Relaxed structures from a DFT study of AlMeCl2 adsorbed on bare Cu(111)

They can include metastable forms and reference structures, such as a clean host or a free molecule. Learned potentials proposed many of the starting structures, and made any amorphous part.

A slab (AlCCl2Cu64H3), relaxed in r2SCAN+rVV10 with the first 32 atoms held:
71
Lattice="10.07 0 0 -5.035 8.7209 0 0 0 27" pbc="T T F"
Cu 0 1.454 5
Cu 2.518 1.454 5
Cu 5.035 1.454 5
Cu 7.553 1.454 5
Cu -1.259 3.634 5
Cu 1.259 3.634 5
Cu 3.776 3.634 5
Cu 6.294 3.634 5
Cu -2.518 5.814 5
Cu 0 5.814 5
Cu 2.518 5.814 5
Cu 5.035 5.814 5
Cu -3.776 7.994 5
Cu -1.259 7.994 5
Cu 1.259 7.994 5
Cu 3.776 7.994 5
Cu 1.259 0.727 7.056
Cu 3.776 0.727 7.056
Cu 6.294 0.727 7.056
Cu 8.811 0.727 7.056
Cu 0 2.907 7.056
Cu 2.518 2.907 7.056
Cu 5.035 2.907 7.056
Cu 7.553 2.907 7.056
Cu -1.259 5.087 7.056
Cu 1.259 5.087 7.056
Cu 3.776 5.087 7.056
Cu 6.294 5.087 7.056
Cu -2.518 7.267 7.056
Cu 0 7.267 7.056
Cu 2.518 7.267 7.056
Cu 5.035 7.267 7.056
Cu 2.478 0.019 9.089
Cu 4.999 0.021 9.089
Cu 7.53 0.014 9.12
Cu 10.028 0.015 9.11
Cu 1.226 2.199 9.089
Cu 3.74 2.204 9.09
Cu 6.256 2.199 9.094
Cu 8.777 2.196 9.1
Cu -0.031 4.382 9.1
Cu 2.484 4.389 9.11
Cu 5 4.379 9.079
Cu 7.515 4.382 9.095
Cu -1.294 6.563 9.094
Cu 1.234 6.553 9.12
Cu 3.72 6.573 9.129
Cu 6.26 6.562 9.079
Cu -0.033 1.496 11.114
Cu 2.475 1.477 11.117
Cu 4.984 1.482 11.125
Cu 7.496 1.5 11.114
Cu 1.205 3.641 11.114
Cu 3.751 3.642 11.119
Cu -1.312 3.664 11.126
Cu 6.248 3.662 11.126
Cu -2.565 5.839 11.126
Cu -0.069 5.839 11.114
Cu 5 5.834 11.093
Cu -3.796 8.011 11.119
Cu -1.309 8.023 11.125
Cu 1.186 8.036 11.106
Cu 2.466 5.823 11.218
Cu 3.743 8.033 11.218
Al 4.076 6.368 13.333
Cl 2.03 5.529 13.631
Cl 3.774 8.558 13.632
H 5.477 4.541 14.429
H 6.356 6.075 14.433
C 5.374 5.619 14.573
H 5.051 5.801 15.603

A slab (AlCCl2Cu64H3), relaxed in r2SCAN+rVV10 with the first 32 atoms held:
71
Lattice="10.07 0 0 -5.035 8.7209 0 0 0 27" pbc="T T F"
Cu 0 1.454 5
Cu 2.518 1.454 5
Cu 5.035 1.454 5
Cu 7.553 1.454 5
Cu -1.259 3.634 5
Cu 1.259 3.634 5
Cu 3.776 3.634 5
Cu 6.294 3.634 5
Cu -2.518 5.814 5
Cu 0 5.814 5
Cu 2.518 5.814 5
Cu 5.035 5.814 5
Cu -3.776 7.994 5
Cu -1.259 7.994 5
Cu 1.259 7.994 5
Cu 3.776 7.994 5
Cu 1.259 0.727 7.056
Cu 3.776 0.727 7.056
Cu 6.294 0.727 7.056
Cu 8.811 0.727 7.056
Cu 0 2.907 7.056
Cu 2.518 2.907 7.056
Cu 5.035 2.907 7.056
Cu 7.553 2.907 7.056
Cu -1.259 5.087 7.056
Cu 1.259 5.087 7.056
Cu 3.776 5.087 7.056
Cu 6.294 5.087 7.056
Cu -2.518 7.267 7.056
Cu 0 7.267 7.056
Cu 2.518 7.267 7.056
Cu 5.035 7.267 7.056
Cu 2.481 0.02 9.091
Cu 4.996 0.022 9.094
Cu 7.517 0.015 9.097
Cu 10.036 0.023 9.091
Cu 1.22 2.214 9.115
Cu 3.741 2.214 9.116
Cu 6.257 2.203 9.096
Cu 8.778 2.203 9.095
Cu -0.025 4.379 9.109
Cu 2.48 4.361 9.126
Cu 4.988 4.38 9.109
Cu 7.516 4.386 9.089
Cu -1.293 6.56 9.092
Cu 1.223 6.561 9.077
Cu 3.742 6.568 9.079
Cu 6.254 6.561 9.093
Cu -0.059 1.464 11.114
Cu 2.47 1.452 11.103
Cu 5 1.462 11.112
Cu 7.508 1.474 11.125
Cu -1.326 3.662 11.109
Cu 6.267 3.665 11.113
Cu -2.566 5.849 11.117
Cu -0.05 5.869 11.118
Cu 2.473 5.859 11.091
Cu 4.99 5.867 11.117
Cu -3.826 8.021 11.127
Cu -1.306 8.02 11.127
Cu 1.214 8.022 11.122
Cu 3.729 8.027 11.128
Cu 1.194 3.669 11.214
Cu 3.745 3.665 11.213
Al 2.482 4.795 13.328
Cl 4.196 3.397 13.628
Cl 0.715 3.462 13.617
H 1.64 6.933 14.433
H 3.407 6.903 14.425
C 2.513 6.292 14.57
H 2.513 5.921 15.6

A slab (AlCCl2Cu64H3), relaxed in r2SCAN+rVV10 with the first 32 atoms held:
71
Lattice="10.07 0 0 -5.035 8.7209 0 0 0 27" pbc="T T F"
Cu 0 1.454 5
Cu 2.518 1.454 5
Cu 5.035 1.454 5
Cu 7.553 1.454 5
Cu -1.259 3.634 5
Cu 1.259 3.634 5
Cu 3.776 3.634 5
Cu 6.294 3.634 5
Cu -2.518 5.814 5
Cu 0 5.814 5
Cu 2.518 5.814 5
Cu 5.035 5.814 5
Cu -3.776 7.994 5
Cu -1.259 7.994 5
Cu 1.259 7.994 5
Cu 3.776 7.994 5
Cu 1.259 0.727 7.056
Cu 3.776 0.727 7.056
Cu 6.294 0.727 7.056
Cu 8.811 0.727 7.056
Cu 0 2.907 7.056
Cu 2.518 2.907 7.056
Cu 5.035 2.907 7.056
Cu 7.553 2.907 7.056
Cu -1.259 5.087 7.056
Cu 1.259 5.087 7.056
Cu 3.776 5.087 7.056
Cu 6.294 5.087 7.056
Cu -2.518 7.267 7.056
Cu 0 7.267 7.056
Cu 2.518 7.267 7.056
Cu 5.035 7.267 7.056
Cu 2.484 0.024 9.092
Cu 5.007 0.007 9.099
Cu 7.505 0.028 9.141
Cu 10.033 0.022 9.091
Cu 1.222 2.202 9.091
Cu 3.745 2.199 9.078
Cu 6.274 2.201 9.099
Cu 8.765 2.197 9.116
Cu -0.034 4.38 9.093
Cu 2.48 4.382 9.091
Cu 4.998 4.378 9.092
Cu 7.516 4.379 9.101
Cu -1.293 6.564 9.101
Cu 1.221 6.573 9.116
Cu 3.739 6.562 9.091
Cu 6.258 6.561 9.092
Cu -0.024 1.476 11.111
Cu 2.474 1.483 11.122
Cu 4.98 1.486 11.099
Cu -1.3 3.683 11.118
Cu 1.217 3.658 11.118
Cu 3.729 3.657 11.122
Cu 6.231 3.678 11.121
Cu -2.571 5.845 11.131
Cu -0.063 5.826 11.118
Cu 2.486 5.824 11.111
Cu 4.995 5.837 11.125
Cu -3.816 8.018 11.125
Cu -1.329 8.027 11.121
Cu 3.758 8.005 11.103
Cu 7.509 1.502 11.215
Cu 1.196 8.009 11.216
Al 5.927 0.944 13.337
Cl 7.976 1.77 13.634
Cl 1.178 7.473 13.634
H 3.641 1.254 14.424
H 4.527 2.783 14.409
C 4.625 1.706 14.565
H 4.941 1.532 15.598

A slab (AlCCl2Cu64H3), relaxed in r2SCAN+rVV10 with the first 32 atoms held:
71
Lattice="10.07 0 0 -5.035 8.7209 0 0 0 27" pbc="T T F"
Cu 0 1.454 5
Cu 2.518 1.454 5
Cu 5.035 1.454 5
Cu 7.553 1.454 5
Cu -1.259 3.634 5
Cu 1.259 3.634 5
Cu 3.776 3.634 5
Cu 6.294 3.634 5
Cu -2.518 5.814 5
Cu 0 5.814 5
Cu 2.518 5.814 5
Cu 5.035 5.814 5
Cu -3.776 7.994 5
Cu -1.259 7.994 5
Cu 1.259 7.994 5
Cu 3.776 7.994 5
Cu 1.259 0.727 7.056
Cu 3.776 0.727 7.056
Cu 6.294 0.727 7.056
Cu 8.811 0.727 7.056
Cu 0 2.907 7.056
Cu 2.518 2.907 7.056
Cu 5.035 2.907 7.056
Cu 7.553 2.907 7.056
Cu -1.259 5.087 7.056
Cu 1.259 5.087 7.056
Cu 3.776 5.087 7.056
Cu 6.294 5.087 7.056
Cu -2.518 7.267 7.056
Cu 0 7.267 7.056
Cu 2.518 7.267 7.056
Cu 5.035 7.267 7.056
Cu 2.474 0.036 9.099
Cu 5.006 0.033 9.094
Cu 7.513 0.02 9.099
Cu 10.036 0.02 9.1
Cu 1.234 2.194 9.115
Cu 3.74 2.189 9.14
Cu 6.247 2.196 9.112
Cu 8.775 2.203 9.091
Cu -0.038 4.381 9.09
Cu 2.48 4.378 9.091
Cu 5.001 4.379 9.091
Cu 7.516 4.38 9.087
Cu -1.298 6.559 9.083
Cu 1.218 6.559 9.091
Cu 3.74 6.558 9.096
Cu 6.262 6.561 9.094
Cu -0.069 1.474 11.115
Cu 7.526 1.476 11.116
Cu -1.309 3.667 11.117
Cu 1.204 3.682 11.108
Cu 3.729 3.694 11.101
Cu 6.252 3.681 11.109
Cu -2.565 5.836 11.126
Cu -0.052 5.84 11.125
Cu 2.469 5.846 11.127
Cu 4.989 5.845 11.131
Cu -3.829 8 11.117
Cu -1.306 8.008 11.09
Cu 1.214 7.998 11.117
Cu 3.73 8.012 11.126
Cu 2.45 1.475 11.222
Cu 5.009 1.468 11.209
Al 3.747 0.358 13.326
Cl 2.025 1.747 13.628
Cl 5.503 1.707 13.611
H -0.43 6.949 14.434
H -2.198 6.967 14.429
C -1.308 7.584 14.571
H -1.308 7.957 15.6

A slab (AlCCl2Cu64H3), relaxed in rev-vdW-DF2 with the first 32 atoms held:
71
Lattice="10.204 0 0 -5.102 8.8369 0 0 0 27.3591" pbc="T T F"
Cu 0 1.473 5.066
Cu 2.551 1.473 5.066
Cu 5.102 1.473 5.066
Cu 7.653 1.473 5.066
Cu -1.276 3.682 5.066
Cu 1.276 3.682 5.066
Cu 3.826 3.682 5.066
Cu 6.378 3.682 5.066
Cu -2.551 5.891 5.066
Cu 0 5.891 5.066
Cu 2.551 5.891 5.066
Cu 5.102 5.891 5.066
Cu -3.826 8.1 5.066
Cu -1.276 8.1 5.066
Cu 1.276 8.1 5.066
Cu 3.826 8.1 5.066
Cu 1.276 0.737 7.15
Cu 3.826 0.737 7.15
Cu 6.378 0.737 7.15
Cu 8.928 0.737 7.15
Cu 0 2.946 7.15
Cu 2.551 2.946 7.15
Cu 5.102 2.946 7.15
Cu 7.653 2.946 7.15
Cu -1.276 5.155 7.15
Cu 1.276 5.155 7.15
Cu 3.826 5.155 7.15
Cu 6.378 5.155 7.15
Cu -2.551 7.364 7.15
Cu 0 7.364 7.15
Cu 2.552 7.364 7.15
Cu 5.102 7.364 7.15
Cu 2.511 0.034 9.218
Cu 5.074 0.032 9.213
Cu 7.617 0.019 9.216
Cu 10.172 0.019 9.217
Cu 1.254 2.222 9.232
Cu 6.332 2.224 9.229
Cu 8.894 2.232 9.207
Cu -0.036 4.438 9.207
Cu 2.516 4.436 9.209
Cu 5.071 4.436 9.209
Cu 7.619 4.437 9.205
Cu -1.312 6.647 9.202
Cu 1.237 6.645 9.209
Cu 3.793 6.644 9.214
Cu 6.347 6.646 9.211
Cu 3.792 2.216 9.259
Cu 3.784 3.739 11.248
Cu -1.317 8.116 11.243
Cu -0.064 1.492 11.259
Cu 7.631 1.494 11.258
Cu -1.321 3.713 11.266
Cu 1.226 3.727 11.253
Cu 6.34 3.727 11.254
Cu -2.593 5.912 11.272
Cu -0.047 5.915 11.27
Cu 2.507 5.92 11.276
Cu 5.061 5.919 11.28
Cu -3.875 8.105 11.262
Cu 1.236 8.103 11.262
Cu 3.784 8.117 11.274
Cu 2.489 1.492 11.367
Cu 5.079 1.487 11.355
Al 3.805 0.343 13.509
Cl 2.058 1.704 13.824
Cl 5.555 1.708 13.807
H -2.179 7.019 14.574
H -0.395 7.027 14.568
C -1.29 7.647 14.726
H -1.288 8.01 15.766

A slab (AlCCl2Cu64H3), relaxed in vdW-DF2 with the first 32 atoms held:
71
Lattice="10.6168 0 0 -5.3084 9.1944 0 0 0 28.4661" pbc="T T F"
Cu 0 1.533 5.271
Cu 2.655 1.533 5.271
Cu 5.308 1.533 5.271
Cu 7.963 1.533 5.271
Cu -1.327 3.831 5.271
Cu 1.327 3.831 5.271
Cu 3.981 3.831 5.271
Cu 6.636 3.831 5.271
Cu -2.655 6.13 5.271
Cu 0 6.13 5.271
Cu 2.655 6.13 5.271
Cu 5.308 6.13 5.271
Cu -3.981 8.428 5.271
Cu -1.327 8.428 5.271
Cu 1.327 8.428 5.271
Cu 3.981 8.428 5.271
Cu 1.327 0.766 7.439
Cu 3.981 0.766 7.439
Cu 6.636 0.766 7.439
Cu 9.289 0.766 7.439
Cu 0 3.065 7.439
Cu 2.655 3.065 7.439
Cu 5.308 3.065 7.439
Cu 7.963 3.065 7.439
Cu -1.327 5.363 7.439
Cu 1.327 5.363 7.439
Cu 3.981 5.363 7.439
Cu 6.636 5.363 7.439
Cu -2.655 7.662 7.439
Cu 0 7.662 7.439
Cu 2.655 7.662 7.439
Cu 5.308 7.662 7.439
Cu 2.627 0.022 9.59
Cu 5.284 0.023 9.592
Cu 7.936 0.016 9.582
Cu 10.592 0.015 9.584
Cu 1.316 2.307 9.604
Cu 3.956 2.303 9.625
Cu 6.595 2.307 9.605
Cu 9.264 2.32 9.573
Cu -0.029 4.614 9.577
Cu 2.628 4.61 9.579
Cu 5.285 4.61 9.578
Cu 7.939 4.614 9.574
Cu -1.355 6.922 9.587
Cu 1.298 6.906 9.577
Cu 3.956 6.908 9.584
Cu 6.613 6.908 9.578
Cu -0.05 1.548 11.714
Cu 7.956 1.55 11.711
Cu -1.356 3.854 11.732
Cu 1.295 3.865 11.714
Cu 3.953 3.874 11.713
Cu 6.614 3.866 11.717
Cu -2.681 6.143 11.731
Cu -0.032 6.147 11.726
Cu 2.627 6.147 11.74
Cu 5.282 6.145 11.743
Cu -4.024 8.422 11.711
Cu 1.313 8.421 11.708
Cu 3.955 8.437 11.735
Cu 2.614 1.54 11.806
Cu 5.298 1.54 11.81
Cu -1.358 8.464 11.77
Al 3.9 0.264 14.241
Cl 2.136 1.545 14.595
Cl 5.694 1.519 14.564
H -0.526 7.15 14.99
H -2.301 7.154 14.991
C -1.412 7.747 15.218
H -1.411 7.974 16.29

The free adsorbate (AlCCl2H3), relaxed in rev-vdW-DF2:
7
AlCCl2H3
Al 0.453 0.612 -0.584
C -0.444 -0.626 0.6
H -1.355 -1.017 0.121
H -0.758 -0.127 1.528
H 0.195 -1.482 0.855
Cl 2.163 0.065 -1.677
Cl -0.254 2.575 -0.843

The free adsorbate (AlCCl2H3), relaxed in vdW-DF2:
7
AlCCl2H3
Al 0.455 0.614 -0.587
C -0.45 -0.633 0.605
H -1.381 -0.982 0.149
H -0.713 -0.147 1.546
H 0.169 -1.505 0.819
Cl 2.202 0.078 -1.654
Cl -0.282 2.576 -0.879
